Relaxed point defects in Ba3ZnNb2O9 (P-3m1)

Each is one defect in a periodic cell, named by the atoms that it adds and removes. Nearby atoms may have rearranged, and its site needn't be the most stable one. Unless it was free, the lattice is the bulk crystal's, which may come from another functional.

One O vacancy (Ba18Nb12O53Zn6), relaxed in r2SCAN:
89
Lattice="-8.6829 -5.0131 0 8.6829 -5.0131 0 0 0 14.2205" pbc="T T T"
Ba -2.894 -5.013 0.058
Nb 2.888 -8.351 1.235
Nb 5.791 -3.356 1.257
Nb 0.013 -3.338 1.257
O -4.441 -4.12 2.241
O 1.466 -9.145 2.281
O -2.886 -6.773 2.287
Ba 0.034 -6.704 2.326
O 2.864 -6.723 2.281
O 4.385 -4.164 2.293
O 7.183 -4.187 2.275
O -1.366 -4.14 2.287
O 1.429 -4.127 2.275
O 0.01 -1.715 2.293
Ba -5.738 -6.649 2.374
Ba -2.899 -1.732 2.374
Zn -0.006 -10.018 3.509
Zn 2.885 -5.012 3.509
Zn -2.371 -5.315 3.98
O -0.116 -8.209 4.74
O 1.263 -5.821 4.74
Ba -5.719 -3.382 4.665
Ba 5.747 -3.407 4.712
Ba 0.035 -3.273 4.712
O -4.399 -5.877 4.834
O 4.334 -5.893 4.806
O 7.156 -5.857 4.796
O -7.201 -5.819 4.806
O -2.899 -3.278 4.834
O 2.862 -3.269 4.796
Nb -5.79 -6.67 5.843
Nb 5.775 -6.69 5.843
Nb 0.038 -6.706 5.889
O -1.523 -7.456 7.029
O -0.093 -4.98 7.029
O 1.371 -7.475 7.072
O 4.291 -7.508 7.109
O -5.824 -4.975 7.109
Ba 2.89 -4.993 7.1
O 5.747 -4.974 7.092
Ba 8.664 -5.019 7.1
O -1.498 -2.458 7.128
O 1.393 -2.49 7.092
O 4.274 -2.487 7.128
Ba -2.915 -5.001 7.17
Nb -5.772 -3.352 8.385
Nb -0.022 -3.324 8.358
Nb 5.762 -3.332 8.358
O -1.5 -9.137 9.365
O 1.462 -9.138 9.382
O -2.914 -6.726 9.4
O 2.856 -6.723 9.382
O 1.374 -4.159 9.365
O -4.413 -4.136 9.433
O -1.42 -4.14 9.4
O 4.374 -4.14 9.402
O -0.016 -1.718 9.402
Ba -0.022 -6.672 9.514
Ba 5.78 -6.66 9.503
Ba 2.869 -1.676 9.503
Zn -0.007 -10.012 10.665
Zn -2.893 -5.014 10.708
Zn 2.879 -5.014 10.665
Ba -2.909 -8.345 11.838
Ba 2.883 -8.348 11.844
Ba -0.016 -3.335 11.838
O -0.023 -8.285 11.875
O -7.192 -5.867 11.881
O -4.399 -5.871 11.899
O -1.417 -5.866 11.899
O 1.375 -5.863 11.875
O 4.379 -5.878 11.881
O 7.172 -5.868 11.882
O -2.904 -3.281 11.899
O 2.879 -3.278 11.882
Nb -0.01 -6.678 12.947
Nb 5.781 -6.679 12.95
Nb 2.886 -1.667 12.95
O -1.461 -7.523 14.193
O 1.412 -7.499 14.167
O 4.315 -7.502 14.185
O -5.817 -4.999 14.185
O -0.004 -5 14.193
Ba 2.893 -5.003 14.195
O 5.77 -5.017 14.183
Ba 8.674 -5.016 14.195
O -1.462 -2.492 14.205
O 1.441 -2.488 14.183
O 4.321 -2.501 14.205
